Relaxed point defects in MgCuNi (Imma)

Each is one defect in a periodic cell, named by the atoms that it adds and removes. Nearby atoms may have rearranged, and its site needn't be the most stable one. Unless it was free, the lattice is the bulk crystal's, which may come from another functional.

One Mg vacancy (Cu16Mg15Ni16), relaxed in r2SCAN:
47
Lattice="0 9.6252 0 4.8929 -4.8126 -6.8202 -4.8929 4.8126 -6.8202" pbc="T T T"
Mg 0 6.016 -12.853
Ni -1.237 3.676 -11.904
Ni 1.237 3.676 -11.904
Ni -1.237 8.356 -11.904
Ni 1.237 8.356 -11.904
Cu 0 2.427 -10.226
Cu 0 4.819 -10.205
Cu 0 7.212 -10.205
Cu 0 9.604 -10.226
Mg 2.478 -1.175 -9.395
Mg -2.478 3.581 -9.395
Mg 2.478 3.581 -9.395
Mg -2.478 8.45 -9.395
Ni 1.227 1.203 -8.547
Ni -1.228 6.016 -8.506
Ni 1.228 6.016 -8.506
Ni -1.227 10.828 -8.547
Mg 0 3.613 -7.658
Mg 0 8.418 -7.658
Cu 2.453 -0.001 -6.834
Cu 2.453 2.408 -6.834
Cu -2.438 4.808 -6.826
Cu 2.438 4.808 -6.826
Cu -2.438 7.223 -6.826
Cu 2.438 7.223 -6.826
Cu -2.453 9.624 -6.834
Cu -2.453 12.033 -6.834
Mg 0 1.203 -5.994
Mg 0 6.016 -5.952
Ni -1.229 3.62 -5.119
Ni 1.229 3.62 -5.119
Ni -1.229 8.412 -5.119
Ni 1.229 8.412 -5.119
Mg -2.598 6.016 -4.35
Mg 2.598 6.016 -4.35
Mg 2.456 1.203 -4.244
Mg -2.456 10.828 -4.244
Cu 0 2.412 -3.414
Cu 0 4.817 -3.41
Cu 0 7.215 -3.41
Cu 0 9.619 -3.414
Ni 1.26 1.203 -1.76
Ni -1.26 10.828 -1.76
Ni -1.216 6.016 -1.716
Ni 1.216 6.016 -1.716
Mg 0 3.395 -0.689
Mg 0 8.636 -0.689

One Ni vacancy (Cu16Mg16Ni15), relaxed in r2SCAN:
47
Lattice="0 9.6252 0 4.8929 -4.8126 -6.8202 -4.8929 4.8126 -6.8202" pbc="T T T"
Mg 0 1.203 -12.795
Mg 0.004 6.016 -12.795
Ni 1.229 -1.185 -11.913
Ni 1.229 3.591 -11.913
Cu -0.004 0.014 -10.204
Cu -0.004 2.393 -10.204
Cu 0.002 4.804 -10.22
Cu 0.002 7.227 -10.22
Mg 2.465 -1.229 -9.404
Mg -2.447 3.617 -9.405
Mg 2.465 3.635 -9.404
Mg -2.447 8.415 -9.405
Ni -1.229 6.016 -8.526
Ni 1.223 6.016 -8.525
Ni -1.251 10.828 -8.537
Mg -0.018 3.635 -7.647
Mg -0.018 8.396 -7.647
Cu 2.445 -2.398 -6.831
Cu 2.451 0.014 -6.847
Cu -2.444 2.408 -6.81
Cu 2.451 2.393 -6.847
Cu -2.453 4.813 -6.819
Cu 2.445 4.804 -6.831
Cu -2.453 7.218 -6.819
Cu -2.444 9.624 -6.81
Mg -0.007 1.203 -5.971
Mg 0.004 6.016 -5.986
Ni 1.218 -1.185 -5.138
Ni 3.67 -1.203 -5.115
Ni -1.223 3.609 -5.115
Ni 1.218 3.591 -5.138
Ni 3.67 3.609 -5.115
Ni -1.223 8.422 -5.115
Mg 2.446 1.203 -4.256
Mg -2.439 6.016 -4.26
Mg 2.442 6.016 -4.256
Mg -2.45 10.828 -4.244
Cu 0.006 0.001 -3.411
Cu 0.006 2.405 -3.411
Cu -0.002 4.811 -3.42
Cu -0.002 7.22 -3.42
Ni -1.217 1.203 -1.704
Ni 1.223 1.203 -1.705
Ni -1.195 6.016 -1.693
Ni 1.223 6.016 -1.705
Mg 0.001 3.602 -0.825
Mg 0.001 8.429 -0.825

One Cu vacancy (Cu15Mg16Ni16), relaxed in r2SCAN:
47
Lattice="0 9.6252 0 4.8929 -4.8126 -6.8202 -4.8929 4.8126 -6.8202" pbc="T T T"
Mg 0 1.199 -12.808
Mg 0 6.012 -12.809
Ni -1.221 3.591 -11.928
Ni 1.221 3.591 -11.928
Ni -1.2 8.429 -11.936
Ni 1.2 8.429 -11.936
Cu 0 2.35 -10.237
Cu 0 4.813 -10.23
Cu 0 7.275 -10.223
Mg 2.437 -1.199 -9.399
Mg -2.437 3.604 -9.402
Mg 2.437 3.604 -9.402
Mg -2.437 8.427 -9.399
Ni -1.2 1.196 -8.525
Ni 1.2 1.196 -8.525
Ni 3.661 1.192 -8.536
Ni -1.221 6.034 -8.533
Ni 1.221 6.034 -8.533
Ni -3.661 10.817 -8.536
Mg 0 3.613 -7.651
Mg 0 8.426 -7.653
Cu 2.446 -2.406 -6.82
Cu 2.442 -0.004 -6.819
Cu -2.446 2.406 -6.82
Cu 2.446 2.406 -6.82
Cu -2.451 4.816 -6.821
Cu 2.451 4.816 -6.821
Cu -2.446 7.219 -6.82
Cu -2.442 9.621 -6.819
Mg 0 1.206 -5.983
Mg 0 6.02 -5.985
Ni 1.225 -1.203 -5.111
Ni -1.232 3.621 -5.105
Ni 1.232 3.621 -5.105
Ni -1.225 8.422 -5.111
Mg 2.456 1.208 -4.239
Mg -2.456 6.011 -4.242
Mg 2.456 6.011 -4.242
Mg -2.456 10.833 -4.239
Cu 0 0 -3.41
Cu 0 2.406 -3.414
Cu 0 4.813 -3.41
Cu 0 7.219 -3.406
Ni 1.225 1.203 -1.709
Ni -1.225 10.828 -1.709
Mg 0 3.605 -0.835
Mg 0 8.419 -0.837
